Relaxed surfaces of TiReSi (P-62m)

Miller indices refer to the conventional cell with roughly a = 6.8 Å, c = 3.2 Å. A slab's termination, or an adsorbate's site, needn't be the most stable one. Unless it was free, the lattice is the bulk crystal's, which may come from another functional.

A (0001) slab (9 Re, 9 Si and 9 Ti atoms), relaxed in RPBE with the first 13 atoms held:
27
Lattice="6.8445 0 0 -3.4223 5.9275 0 0 0 22.8534" pbc="T T F"
Si 0 0 5.832
Ti 2.648 0 6.242
Ti -1.324 2.293 6.242
Ti 2.098 3.634 6.242
Re 5.082 0 7.663
Re 0.881 1.526 7.663
Si 3.422 1.976 7.703
Si 0 3.952 7.703
Re -2.541 4.401 7.663
Si 0 0 9.361
Ti 2.755 0 9.361
Ti -1.378 2.386 9.361
Ti 2.045 3.542 9.361
Re 5.041 0 10.946
Re 0.902 1.562 10.946
Si 3.422 1.976 10.941
Si 0 3.952 10.941
Re -2.521 4.366 10.946
Si 0 0 12.645
Ti 2.752 0 12.644
Ti -1.376 2.383 12.644
Ti 2.046 3.545 12.644
Re 4.902 0 14.049
Re 0.971 1.683 14.049
Re -2.451 4.245 14.049
Si 3.422 1.976 14.354
Si 0 3.952 14.354

A (0001) slab (9 Re, 9 Si and 9 Ti atoms), relaxed in RPBE with the first 14 atoms held:
27
Lattice="6.8445 0 0 -3.4223 5.9275 0 0 0 22.8534" pbc="T T F"
Si 3.422 1.976 5.967
Si 0 3.952 5.967
Re 4.901 0 6.262
Re 0.972 1.683 6.262
Re -2.45 4.244 6.262
Si 0 0 7.665
Ti 2.753 0 7.679
Ti -1.376 2.384 7.679
Ti 2.046 3.544 7.679
Re 5.05 0 9.361
Re 0.897 1.554 9.361
Si 3.422 1.976 9.361
Si 0 3.952 9.361
Re -2.525 4.373 9.361
Ti 2.744 0 10.928
Ti -1.372 2.376 10.928
Ti 2.05 3.551 10.928
Si 0 0 10.981
Si 3.422 1.976 12.595
Si 0 3.952 12.595
Re 5.074 0 12.661
Re 0.885 1.533 12.661
Re -2.537 4.394 12.661
Ti 2.649 0 14.065
Ti -1.324 2.294 14.065
Ti 2.098 3.634 14.065
Si 0 0 14.485

A (0001) slab with H added as an adsorbate (1 H, 9 Re, 9 Si and 9 Ti atoms), relaxed in RPBE with the first 14 atoms held:
28
Lattice="6.8445 0 0 -3.4223 5.9275 0 0 0 22.8534" pbc="T T F"
Si 3.422 1.976 5.967
Si 0 3.952 5.967
Re 4.901 0 6.262
Re 0.972 1.683 6.262
Re -2.45 4.244 6.262
Si 0 0 7.665
Ti 2.753 0 7.679
Ti -1.376 2.384 7.679
Ti 2.046 3.544 7.679
Re 5.05 0 9.361
Re 0.897 1.554 9.361
Si 3.422 1.976 9.361
Si 0 3.952 9.361
Re -2.525 4.373 9.361
Ti 2.735 0.078 10.927
Ti 5.409 2.33 10.927
Ti 2.122 3.52 10.927
Si 0 0 10.991
Si 0 3.952 12.338
Re 0.878 1.54 12.674
Re -2.527 4.397 12.674
Re 1.649 5.918 12.674
Si 3.422 1.976 12.799
Ti -1.089 2.501 14.091
Ti 1.801 3.734 14.091
Ti -0.712 5.621 14.091
Si 0 0 14.489
H 0 3.952 15.167

A (0001) slab with H added as an adsorbate (1 H, 9 Re, 9 Si and 9 Ti atoms), relaxed in RPBE with the first 13 atoms held:
28
Lattice="6.8445 0 0 -3.4223 5.9275 0 0 0 22.8534" pbc="T T F"
Si 0 0 5.832
Ti 2.648 0 6.242
Ti -1.324 2.293 6.242
Ti 2.098 3.634 6.242
Re 5.082 0 7.663
Re 0.881 1.526 7.663
Si 3.422 1.976 7.703
Si 0 3.952 7.703
Re -2.541 4.401 7.663
Si 0 0 9.361
Ti 2.755 0 9.361
Ti -1.378 2.386 9.361
Ti 2.045 3.542 9.361
Re 5.039 0.004 10.945
Re 0.907 1.571 10.935
Re -2.516 4.366 10.945
Si 3.425 1.976 10.964
Si -0.001 3.954 10.964
Si 0.009 0.015 12.587
Ti 2.043 3.539 12.649
Ti 2.734 0.004 12.655
Ti -1.364 2.37 12.655
Re 0.961 1.665 14.04
Re 5.015 0.001 14.11
Re -2.507 4.344 14.11
Si 3.451 1.978 14.326
Si -0.013 3.978 14.326
H 2.806 4.86 15.091

A (0001) slab with H added as an adsorbate (1 H, 9 Re, 9 Si and 9 Ti atoms), relaxed in RPBE with the first 13 atoms held:
28
Lattice="6.8445 0 0 -3.4223 5.9275 0 0 0 22.8534" pbc="T T F"
Si 0 0 5.832
Ti 2.648 0 6.242
Ti -1.324 2.293 6.242
Ti 2.098 3.634 6.242
Re 5.082 0 7.663
Re 0.881 1.526 7.663
Si 3.422 1.976 7.703
Si 0 3.952 7.703
Re -2.541 4.401 7.663
Si 0 0 9.361
Ti 2.755 0 9.361
Ti -1.378 2.386 9.361
Ti 2.045 3.542 9.361
Re 5.039 0 10.909
Si 3.421 1.977 10.949
Si -0.001 3.951 10.949
Re 0.901 1.555 10.959
Re -2.522 4.372 10.959
Ti 2.714 0 12.649
Si 6.766 0 12.649
Ti 5.46 2.384 12.652
Ti 2.038 3.544 12.652
Re 1.007 1.633 14.053
Re -2.415 4.294 14.053
Re 4.882 0 14.197
Si 3.439 2.01 14.355
Si 0.017 3.917 14.355
H 4.937 0 15.898
